Relaxed crystal structures

Zr3V2Ge3 (P63/mcm), relaxed in r2SCAN:
{"group": "P6_3/mcm", "cell": {"a": 7.8, "c": 5.307}, "sites": [["Zr", "6g", 0.2525, 0, 0.25], ["V", "4d", "1/3", "2/3", 0], ["Ge", "6g", 0.6039, 0, 0.25]]}
